Relaxed structures: Fm-3m SrCl2(110) on Pmc21 ScAlN2(110) [wurtzite (10-10)]

1 cell of SrCl2(110) on 1 of ScAlN2(110), with [1-10] along [001]; the film is strained by +0.2% and −2.5% in the plane and +0.9% along its normal. The learned potential PET-MAD placed the film on the substrate, for up to three pairs of terminations. DFT then relaxed up to 6 Å on each side of the interface, with the rest of the substrate held and the rest of the film rigid, and the same atoms of each slab alone.

The interface (14 Al, 16 Cl, 28 N, 14 Sc and 8 Sr atoms), relaxed in r2SCAN+rVV10:
80
Lattice="4.9339 0 0 0 6.7844 0 0 0 51.2" pbc="T T F"
Sc 2.516 4.677 6.543
N 4.404 1.122 6.66
N 4.497 4.73 6.702
Al 2.668 1.223 7.024
Sc 4.923 2.88 7.533
Al 0.035 6.357 7.508
N 1.935 6.409 7.475
N 2.164 2.896 7.637
Sc 2.455 6.293 9.502
N 4.607 6.376 9.471
N 4.436 2.754 9.561
Al 2.566 2.873 9.555
Al 0.078 1.21 10.435
N 1.969 1.298 10.365
N 2.157 4.477 10.522
Sc 4.924 4.517 10.477
N 4.626 1.225 12.339
Sc 2.464 1.184 12.363
Al 2.559 4.495 12.408
N 4.437 4.391 12.466
Al 0.092 2.847 13.333
N 1.97 2.951 13.275
N 2.159 6.117 13.402
Sc 4.931 6.158 13.379
N 4.626 2.852 15.235
Sc 2.464 2.81 15.259
Al 2.559 6.121 15.304
N 4.437 6.018 15.362
Al 0.092 4.473 16.23
N 1.97 4.577 16.171
N 2.159 0.959 16.298
Sc 4.931 1 16.275
N 4.626 4.478 18.132
Al 2.559 0.963 18.201
Sc 2.464 4.436 18.155
N 4.437 0.86 18.259
Al 0.092 6.1 19.126
N 1.97 6.203 19.068
N 2.159 2.585 19.195
Sc 4.931 2.627 19.171
N 4.621 6.118 21.02
Al 2.554 2.594 21.093
Sc 2.455 6.09 21.057
N 4.442 2.516 21.16
Al 0.096 0.95 21.995
N 1.974 1.062 21.989
N 2.139 4.221 22.035
Sc 4.92 4.294 22.056
N 4.608 0.94 23.882
Al 2.506 4.248 23.928
Sc 2.436 0.934 24.016
N 4.398 4.181 24.079
Al 0.139 2.572 24.667
N 1.936 2.743 24.876
N 2.039 5.827 24.865
Sc 0.006 5.958 24.989
Cl 4.566 2.131 27.005
Sr 2.198 3.954 27.076
Cl 4.65 5.514 27.469
Cl 2.156 2.422 29.648
Sr 4.633 0.692 29.735
Cl 2.172 5.825 29.75
Cl 4.632 2.402 32.17
Sr 2.165 4.098 32.17
Cl 4.632 5.794 32.17
Sr 4.632 0.706 34.655
Cl 2.165 2.402 34.655
Cl 2.165 5.794 34.655
Cl 4.632 2.402 37.139
Sr 2.165 4.098 37.139
Cl 4.632 5.794 37.139
Sr 4.632 0.706 39.623
Cl 2.165 2.402 39.623
Cl 2.165 5.794 39.623
Cl 4.631 2.423 42.065
Cl 4.63 5.776 42.067
Sr 2.163 4.1 42.208
Sr 4.628 0.707 44.357
Cl 2.164 2.371 44.653
Cl 2.164 5.828 44.657

The strained slab of Fm-3m SrCl2(110) alone (16 Cl and 8 Sr atoms), relaxed in r2SCAN+rVV10:
24
Lattice="4.9339 0 0 0 6.7844 0 0 0 30.72" pbc="T T F"
Cl 4.625 2.43 6.599
Cl 4.626 5.757 6.602
Sr 2.157 4.092 6.9
Sr 4.628 0.7 9.048
Cl 2.161 2.376 9.19
Cl 2.162 5.808 9.194
Cl 4.629 2.396 11.634
Sr 2.162 4.092 11.634
Cl 4.629 5.788 11.634
Sr 4.629 0.7 14.118
Cl 2.162 2.396 14.118
Cl 2.162 5.788 14.118
Cl 4.629 2.396 16.603
Sr 2.162 4.092 16.603
Cl 4.629 5.788 16.603
Sr 4.629 0.7 19.087
Cl 2.162 2.396 19.087
Cl 2.162 5.788 19.087
Cl 4.628 2.417 21.529
Cl 4.628 5.771 21.531
Sr 2.161 4.095 21.672
Sr 4.625 0.702 23.821
Cl 2.161 2.365 24.117
Cl 2.161 5.822 24.121
